Relaxed crystal structures

AlB3N4 (P-43m), relaxed in r2SCAN:
{"group": "P-43m", "cell": {"a": 3.821}, "sites": [["B", "3c", 0, 0.5, 0.5], ["Al", "1a", 0, 0, 0], ["N", "4e", 0.268, 0.268, 0.268]]}

ScAl3N4 (Pm-3m), relaxed in r2SCAN:
{"group": "Pm-3m", "cell": {"a": 4.188}, "sites": [["Al", "3c", 0, 0.5, 0.5], ["Sc", "1a", 0, 0, 0], ["N", "1b", 0.5, 0.5, 0.5], ["N", "3d", 0.5, 0, 0]]}

Be3CrN4 (Pmn21), relaxed in r2SCAN:
{"group": "Pmn2_1", "cell": {"a": 5.734, "b": 4.952, "c": 4.625}, "sites": [["Be", "2a", 0, 0.1677, 0], ["Be", "4b", 0.2494, 0.3341, 0.4994], ["Cr", "2a", 0, 0.8318, 0.501], ["N", "2a", 0, 0.1624, 0.6189], ["N", "2a", 0, 0.8303, 0.1292], ["N", "4b", 0.2489, 0.667, 0.6195]]}

Be3WN4 (Pmc21), relaxed in r2SCAN:
{"group": "Pmc2_1", "cell": {"a": 2.87, "b": 4.813, "c": 10.061}, "sites": [["W", "2a", 0, 0.3229, 0.179], ["Be", "2a", 0, 0.3841, 0.4659], ["Be", "2b", 0.5, 0.1003, 0.5658], ["Be", "2a", 0, 0.1035, 0.8429], ["N", "2a", 0, -0.0383, -0.0098], ["N", "2b", 0.5, 0.0406, 0.2297], ["N", "2b", 0.5, 0.5098, 0.0672], ["N", "2a", 0, 0.5487, 0.3187]]}
